Relaxed surfaces of MoTiV4O9 (P321)

Miller indices refer to the conventional cell with roughly a = 5.0 Å, c = 14.0 Å. A slab's termination, or an adsorbate's site, needn't be the most stable one. Unless it was free, the lattice is the bulk crystal's, which may come from another functional.

A (01-12) slab (4 Mo, 36 O, 4 Ti and 16 V atoms, net moment 16.3 μB), relaxed in RPBE with the first 24 atoms held:
60
Lattice="5.0358 0 0 0 16.9071 0 0 0 20.9616" pbc="T T F"
V 2.518 1.722 9.274
Ti 0 4.473 9.313
V 2.518 7.272 9.325
V 0 10.051 9.348
Mo 0 15.796 9.283
V 2.518 12.856 9.356
O 3.343 3.587 9.744
O 4.241 6.358 9.753
O 3.308 9.161 9.792
O 4.261 11.951 9.799
O 3.286 14.747 9.85
O 4.186 0.763 9.876
O 1.666 1.492 11.086
O 0.77 4.411 11.114
O 1.747 7.209 11.166
O 0.795 9.995 11.176
O 1.722 12.798 11.205
O 0.827 15.572 11.219
V 0 6.294 11.611
V 2.518 9.091 11.623
V 0 11.866 11.649
Ti 2.518 14.701 11.639
V 0 0.54 11.682
Mo 2.518 3.364 11.678
O 4.301 16.26 7.32
O 3.375 2.224 7.466
O 4.23 5.026 7.492
O 3.414 7.834 7.545
O 3.438 13.434 7.516
O 4.198 10.66 7.551
Mo 4.996 1.165 8.046
V 2.679 4.015 7.956
V 4.926 6.809 7.979
V 2.638 9.596 8.005
Ti 4.911 12.429 8.041
V 2.878 15.278 8.04
O 0.974 2.948 8.542
O 1.574 5.687 8.519
O 0.974 8.464 8.526
O 1.583 11.256 8.522
O 1.719 16.864 8.526
O 0.992 14.028 8.553
O 4.233 2.292 12.429
O 3.517 5.125 12.411
O 4.09 7.897 12.439
O 3.49 10.675 12.439
O 4.093 13.478 12.435
O 3.48 16.218 12.417
Mo 2.464 1.097 12.923
V 0.35 3.897 12.916
Ti 2.398 6.731 12.91
V 0.143 9.544 12.969
V 2.408 12.321 12.986
V 0.143 15.142 13.002
O 0.916 5.724 13.443
O 1.682 8.499 13.436
O 1.702 14.133 13.449
O 0.842 0.034 13.493
O 0.888 11.311 13.451
O 1.776 2.909 13.647

A (01-12) slab (4 Mo, 36 O, 4 Ti and 16 V atoms, net moment 13 μB), relaxed in RPBE with the first 30 atoms held:
60
Lattice="5.0358 0 0 0 16.9071 0 0 0 20.9616" pbc="T T F"
O 1.776 2.909 6.065
O 0.842 0.034 6.218
O 0.916 5.724 6.269
O 1.682 8.499 6.276
O 0.888 11.311 6.261
O 1.702 14.133 6.262
V 0.143 9.544 6.742
V 2.408 12.321 6.726
V 0.143 15.142 6.709
Mo 2.464 1.097 6.788
V 0.35 3.897 6.795
Ti 2.398 6.731 6.801
O 4.233 2.292 7.282
O 3.517 5.125 7.301
O 4.09 7.897 7.273
O 3.49 10.675 7.273
O 4.093 13.478 7.276
O 3.48 16.218 7.295
V 0 0.54 8.029
Mo 2.518 3.364 8.033
V 0 6.294 8.1
V 2.518 9.091 8.088
V 0 11.866 8.062
Ti 2.518 14.701 8.073
O 1.747 7.209 8.545
O 0.795 9.995 8.536
O 1.722 12.798 8.507
O 0.827 15.572 8.493
O 1.666 1.492 8.626
O 0.77 4.411 8.598
O 4.192 0.739 9.805
O 3.365 9.18 9.849
O 4.236 6.371 9.902
O 4.232 12.016 9.884
O 3.283 14.775 9.85
O 3.351 3.556 9.96
V 5.028 10.143 10.448
V 2.498 12.912 10.445
Ti 0.042 4.48 10.531
V 2.552 7.342 10.476
V 2.594 1.676 10.565
Mo 4.979 15.767 10.584
O 0.973 2.904 11.235
O 1.569 5.722 11.207
O 0.975 8.529 11.182
O 1.605 11.274 11.19
O 0.997 14.063 11.242
O 1.656 16.885 11.284
V 4.91 6.9 11.641
V 2.705 9.639 11.611
Mo 4.867 1.178 11.7
V 2.643 4.034 11.728
Ti 4.902 12.434 11.671
V 2.862 15.281 11.686
O 4.213 5.073 12.19
O 3.429 7.902 12.2
O 4.205 10.673 12.21
O 3.4 13.448 12.224
O 3.298 2.238 12.351
O 4.287 16.249 12.495

A (01-12) slab with H added as an adsorbate (1 H, 4 Mo, 36 O, 4 Ti and 16 V atoms, net moment 12.3 μB), relaxed in RPBE with the first 30 atoms held:
61
Lattice="5.0358 0 0 0 16.9071 0 0 0 20.9616" pbc="T T F"
O 1.776 2.909 6.065
O 0.842 0.034 6.218
O 0.916 5.724 6.269
O 1.682 8.499 6.276
O 0.888 11.311 6.261
O 1.702 14.133 6.262
V 0.143 9.544 6.742
V 2.408 12.321 6.726
V 0.143 15.142 6.709
Mo 2.464 1.097 6.788
V 0.35 3.897 6.795
Ti 2.398 6.731 6.801
O 4.233 2.292 7.282
O 3.517 5.125 7.301
O 4.09 7.897 7.273
O 3.49 10.675 7.273
O 4.093 13.478 7.276
O 3.48 16.218 7.295
V 0 0.54 8.029
Mo 2.518 3.364 8.033
V 0 6.294 8.1
V 2.518 9.091 8.088
V 0 11.866 8.062
Ti 2.518 14.701 8.073
O 1.747 7.209 8.545
O 0.795 9.995 8.536
O 1.722 12.798 8.507
O 0.827 15.572 8.493
O 1.666 1.492 8.626
O 0.77 4.411 8.598
O 4.156 0.666 9.769
O 3.376 9.169 9.843
O 3.391 3.546 9.946
O 4.256 6.357 9.906
O 4.248 12.012 9.89
O 3.291 14.798 9.856
V 2.51 12.918 10.442
V 2.625 1.666 10.466
Ti 0.095 4.426 10.546
V 2.568 7.326 10.471
V 0.004 10.122 10.459
Mo 4.997 15.815 10.585
O 1.012 2.817 11.219
O 1.599 5.688 11.205
O 1 8.514 11.177
O 1.629 11.263 11.183
O 1.014 14.064 11.241
O 1.695 16.879 11.313
V 4.94 6.875 11.637
V 2.737 9.64 11.607
V 2.664 3.999 11.726
Ti 4.925 12.445 11.668
V 2.878 15.285 11.698
Mo 4.975 1.115 11.957
O 4.25 5.045 12.169
O 3.462 7.891 12.184
O 4.234 10.672 12.208
O 3.417 13.432 12.211
O 3.463 2.251 12.255
O 4.327 16.166 12.544
H 0.545 1.286 13.546

A (01-12) slab with H added as an adsorbate (1 H, 4 Mo, 36 O, 4 Ti and 16 V atoms, net moment 17.1 μB), relaxed in RPBE with the first 30 atoms held:
61
Lattice="5.0358 0 0 0 16.9071 0 0 0 20.9616" pbc="T T F"
O 4.301 16.26 6.07
O 3.375 2.224 6.216
O 4.23 5.026 6.242
O 3.414 7.834 6.295
O 4.198 10.66 6.301
O 3.438 13.434 6.266
V 2.679 4.015 6.706
V 4.926 6.809 6.729
Mo 4.996 1.165 6.796
V 2.638 9.596 6.755
Ti 4.911 12.429 6.791
V 2.878 15.278 6.79
O 0.974 2.948 7.292
O 1.574 5.687 7.269
O 0.974 8.464 7.276
O 1.583 11.256 7.272
O 0.992 14.028 7.303
O 1.719 16.864 7.276
V 2.518 1.722 8.024
Mo 0 15.796 8.033
Ti 0 4.473 8.063
V 2.518 7.272 8.075
V 0 10.051 8.098
V 2.518 12.856 8.106
O 3.343 3.587 8.494
O 4.241 6.358 8.503
O 3.308 9.161 8.542
O 4.261 11.951 8.549
O 4.186 0.763 8.626
O 3.286 14.747 8.6
O 1.653 1.625 9.772
O 0.749 4.385 9.864
O 1.731 7.184 9.903
O 0.833 9.997 9.9
O 1.745 12.786 9.904
O 0.866 15.652 9.953
V 2.572 9.085 10.44
V 0.105 0.656 10.482
V 5.008 6.269 10.454
V 0.03 11.905 10.468
Ti 2.622 14.825 10.536
Mo 2.458 3.385 10.605
O 3.508 5.141 11.244
O 4.096 7.905 11.212
O 3.533 10.687 11.223
O 4.129 13.543 11.196
O 3.522 16.413 11.221
O 4.217 2.349 11.327
V 0.387 3.908 11.71
Ti 2.372 6.711 11.658
V 0.187 9.54 11.694
V 2.439 12.333 11.671
V 0.13 15.23 11.734
Mo 2.456 1.196 11.966
O 1.748 14.187 12.143
O 0.861 5.764 12.246
O 1.706 8.519 12.206
O 0.92 11.34 12.197
O 0.934 0.067 12.268
O 1.837 3.074 12.579
H 3.049 1.027 13.56

A (01-12) slab (4 Mo, 36 O, 4 Ti and 16 V atoms, net moment 16.3 μB), relaxed in RPBE with the first 30 atoms held:
60
Lattice="5.0358 0 0 0 16.9071 0 0 0 20.9616" pbc="T T F"
O 4.301 16.26 6.07
O 3.375 2.224 6.216
O 4.23 5.026 6.242
O 3.414 7.834 6.295
O 4.198 10.66 6.301
O 3.438 13.434 6.266
V 2.679 4.015 6.706
V 4.926 6.809 6.729
Mo 4.996 1.165 6.796
V 2.638 9.596 6.755
Ti 4.911 12.429 6.791
V 2.878 15.278 6.79
O 0.974 2.948 7.292
O 1.574 5.687 7.269
O 0.974 8.464 7.276
O 1.583 11.256 7.272
O 0.992 14.028 7.303
O 1.719 16.864 7.276
V 2.518 1.722 8.024
Mo 0 15.796 8.033
Ti 0 4.473 8.063
V 2.518 7.272 8.075
V 0 10.051 8.098
V 2.518 12.856 8.106
O 3.343 3.587 8.494
O 4.241 6.358 8.503
O 3.308 9.161 8.542
O 4.261 11.951 8.549
O 4.186 0.763 8.626
O 3.286 14.747 8.6
O 1.686 1.556 9.803
O 0.733 4.413 9.86
O 1.716 7.184 9.903
O 0.823 9.991 9.904
O 1.728 12.794 9.911
O 0.812 15.645 9.971
V 2.562 9.079 10.435
V 4.993 6.278 10.459
V 0.012 11.893 10.469
Ti 2.56 14.784 10.525
V 0.091 0.652 10.586
Mo 2.431 3.43 10.599
O 4.078 7.899 11.226
O 3.514 10.679 11.222
O 4.096 13.516 11.207
O 3.474 16.341 11.239
O 4.154 2.327 11.288
O 3.493 5.136 11.251
Mo 2.307 1.133 11.722
V 0.35 3.906 11.692
Ti 2.348 6.722 11.665
V 0.168 9.541 11.7
V 2.419 12.318 11.682
V 0.098 15.194 11.743
O 1.686 8.506 12.213
O 0.896 11.327 12.211
O 1.707 14.168 12.169
O 0.848 5.745 12.256
O 0.745 0.087 12.385
O 1.784 2.982 12.532
